Relaxed structures: P63/mmc Ta4AlC3(0001) on Fd-3m LaMg2(111)

4 cells of Ta4AlC3(0001) on 1 of LaMg2(111), with [1-210] along [10-1]; the film is strained by −0.7% and −0.7% in the plane and +0.9% along its normal. The learned potential PET-MAD placed the film on the substrate, for up to three pairs of terminations. DFT then relaxed up to 6 Å on each side of the interface, with the rest of the substrate held and the rest of the film rigid, and the same atoms of each slab alone.

The interface (4 Al, 12 C, 6 La, 12 Mg and 16 Ta atoms), relaxed in r2SCAN+rVV10:
50
Lattice="6.1934 0 0 -3.0967 5.3637 0 0 0 38.4" pbc="T T F"
La 3.088 5.355 6.757
Mg -0.007 3.571 7.082
La 3.099 1.789 7.852
Mg 0.001 1.787 9.694
Mg -1.55 4.466 9.699
Mg 1.547 4.468 9.695
La 3.097 1.788 11.579
Mg 0 0 12.211
La 0 3.576 12.843
Mg 1.548 0.894 14.739
Mg 4.645 0.894 14.739
Mg 3.097 3.576 14.739
La -0.003 3.577 16.485
Mg 3.096 1.789 17.204
La 6.184 0.006 18.177
Mg -1.506 2.706 19.622
Mg 1.511 2.704 19.623
Mg 0.001 5.316 19.622
Ta 0.011 1.763 22.018
Ta 3.11 1.781 22.037
Ta -1.554 4.474 22.019
Ta 1.577 4.474 22.017
C 1.564 0.89 23.207
C 4.654 0.89 23.208
C 0.012 3.57 23.187
C 3.109 3.565 23.207
Ta -1.536 2.676 24.498
Ta 1.56 2.676 24.497
Ta -3.086 5.358 24.502
Ta 0.012 5.357 24.498
C 0.011 1.782 25.845
C 3.108 1.782 25.847
C -1.537 4.464 25.845
C 1.56 4.464 25.845
Ta 1.562 0.888 27.169
Ta 4.659 0.888 27.169
Ta 0.014 3.57 27.169
Ta 3.11 3.57 27.169
C -1.537 2.676 28.462
C 1.56 2.676 28.462
C -3.085 5.358 28.462
C 0.011 5.358 28.462
Ta 0.008 1.782 29.669
Ta 3.105 1.782 29.669
Ta -1.54 4.464 29.669
Ta 1.556 4.464 29.669
Al 1.566 0.886 31.872
Al 4.662 0.886 31.872
Al 0.017 3.568 31.872
Al 3.114 3.568 31.872

The strained slab of P63/mmc Ta4AlC3(0001) alone (4 Al, 12 C and 16 Ta atoms), relaxed in r2SCAN+rVV10:
32
Lattice="6.1934 0 0 -3.0967 5.3637 0 0 0 23.04" pbc="T T F"
Ta 0.003 1.796 6.614
Ta 3.099 1.796 6.614
Ta -1.546 4.478 6.614
Ta 1.551 4.478 6.614
C 1.553 0.901 7.778
C 4.65 0.901 7.778
C 0.004 3.583 7.778
C 3.101 3.583 7.778
Ta 0.006 0.007 9.082
Ta 3.102 0.007 9.082
Ta -1.543 2.688 9.082
Ta 1.554 2.688 9.082
C 0.004 1.796 10.429
C 3.101 1.796 10.429
C -1.545 4.477 10.429
C 1.552 4.477 10.429
Ta 1.555 0.901 11.752
Ta 4.651 0.901 11.752
Ta 0.006 3.583 11.752
Ta 3.103 3.583 11.752
C 0.004 0.007 13.045
C 3.101 0.007 13.045
C -1.544 2.689 13.045
C 1.552 2.689 13.045
Ta 0.001 1.795 14.252
Ta 3.097 1.795 14.252
Ta -1.548 4.477 14.252
Ta 1.549 4.477 14.252
Al 1.558 0.9 16.455
Al 4.655 0.9 16.455
Al 0.01 3.581 16.455
Al 3.106 3.581 16.455

The interface (4 Al, 12 C, 6 La, 12 Mg and 16 Ta atoms), relaxed in r2SCAN+rVV10:
50
Lattice="6.1934 0 0 -3.0967 5.3637 0 0 0 38.4" pbc="T T F"
Mg 1.529 2.679 6.677
Mg 4.638 2.681 6.679
Mg -0.012 5.352 6.681
La 3.082 5.359 8.469
Mg -0.005 3.571 9.125
La 3.091 1.791 9.677
Mg 0 1.788 11.6
Mg -1.548 4.47 11.6
Mg 1.548 4.47 11.6
La 3.097 1.788 13.497
Mg 0 0 14.129
La -0.012 3.587 14.811
Mg 1.569 0.92 16.643
Mg 4.614 0.917 16.646
Mg 3.089 3.552 16.645
La -0.006 3.591 18.958
La 0.006 0.006 19.424
Mg 3.094 1.801 19.454
Ta 3.101 0.011 22.013
Ta -1.546 2.689 22.013
Ta 1.556 2.688 22.013
Ta 0.005 0.007 22.139
C 0.004 1.816 23.234
C 3.102 1.795 23.217
C -1.527 4.468 23.235
C 1.536 4.468 23.234
Ta 1.565 0.908 24.522
Ta 4.639 0.908 24.521
Ta 0.005 3.584 24.52
Ta 3.102 3.57 24.522
C 0.005 0.008 25.861
C 3.101 0.009 25.868
C -1.545 2.69 25.868
C 1.553 2.69 25.868
Ta 0.006 1.796 27.192
Ta 3.103 1.796 27.192
Ta -1.543 4.478 27.192
Ta 1.554 4.478 27.192
C 1.552 0.902 28.485
C 4.649 0.902 28.485
C 0.004 3.584 28.485
C 3.1 3.584 28.485
Ta 0 0.008 29.692
Ta 3.097 0.008 29.692
Ta -1.548 2.69 29.692
Ta 1.549 2.69 29.692
Al 0.009 1.795 31.895
Al 3.106 1.795 31.895
Al -1.539 4.476 31.895
Al 1.558 4.476 31.895

The interface (4 Al, 12 C, 6 La, 12 Mg and 16 Ta atoms), relaxed in r2SCAN+rVV10:
50
Lattice="6.1934 0 0 -3.0967 5.3637 0 0 0 38.4" pbc="T T F"
La 3.088 5.355 6.854
Mg -0.007 3.571 7.179
La 3.099 1.789 7.949
Mg 0.001 1.787 9.791
Mg -1.55 4.466 9.796
Mg 1.547 4.468 9.792
La 3.097 1.788 11.676
Mg 0 0 12.308
La 0 3.576 12.94
Mg 1.548 0.894 14.836
Mg 4.645 0.894 14.836
Mg 3.097 3.576 14.836
La 0.009 3.571 16.551
Mg 3.09 1.792 17.299
La 6.165 0.018 18.458
Mg -1.554 2.703 19.682
Mg 1.518 2.701 19.666
Mg -0.02 5.36 19.682
Al -0.012 1.698 21.855
Al 3.076 1.802 21.914
Al -1.656 4.534 21.859
Al 1.622 4.527 21.855
Ta 3.078 0.008 24.113
Ta 6.173 0.014 24.129
Ta 1.524 2.698 24.113
Ta 4.631 2.698 24.113
C 1.536 0.909 25.329
C 4.622 0.909 25.33
C -0.018 3.588 25.329
C 3.079 3.582 25.329
Ta -0.014 1.798 26.612
Ta 3.082 1.798 26.615
Ta -1.562 4.479 26.613
Ta 1.534 4.48 26.612
C 3.08 0.012 27.947
C 6.176 0.012 27.947
C 1.531 2.694 27.947
C 4.628 2.694 27.947
Ta 1.53 0.909 29.281
Ta 4.627 0.909 29.281
Ta -0.018 3.591 29.281
Ta 3.079 3.591 29.281
C -0.02 1.802 30.57
C 3.077 1.802 30.57
C -1.568 4.484 30.57
C 1.528 4.484 30.57
Ta 3.075 0.014 31.783
Ta 6.172 0.014 31.783
Ta 1.527 2.695 31.783
Ta 4.624 2.695 31.783

The strained slab of P63/mmc Ta4AlC3(0001) alone (4 Al, 12 C and 16 Ta atoms), relaxed in r2SCAN+rVV10:
32
Lattice="6.1934 0 0 -3.0967 5.3637 0 0 0 23.04" pbc="T T F"
Al 0.005 1.792 6.536
Al 3.102 1.792 6.536
Al -1.543 4.473 6.536
Al 1.554 4.473 6.536
Ta 0.005 0.003 8.791
Ta 3.102 0.003 8.791
Ta -1.543 2.685 8.791
Ta 1.554 2.685 8.791
C 1.554 0.897 10.001
C 4.651 0.897 10.001
C 0.006 3.579 10.001
C 3.103 3.579 10.001
Ta 0.01 1.788 11.286
Ta 3.106 1.788 11.286
Ta -1.539 4.47 11.286
Ta 1.558 4.47 11.286
C 0.007 0.002 12.617
C 3.104 0.002 12.617
C -1.541 2.684 12.617
C 1.556 2.684 12.617
Ta 1.554 0.899 13.951
Ta 4.651 0.899 13.951
Ta 0.006 3.581 13.951
Ta 3.103 3.581 13.951
C 0.004 1.792 15.241
C 3.101 1.792 15.241
C -1.544 4.474 15.241
C 1.553 4.474 15.241
Ta 0.003 0.004 16.453
Ta 3.1 0.004 16.453
Ta -1.546 2.686 16.453
Ta 1.551 2.686 16.453
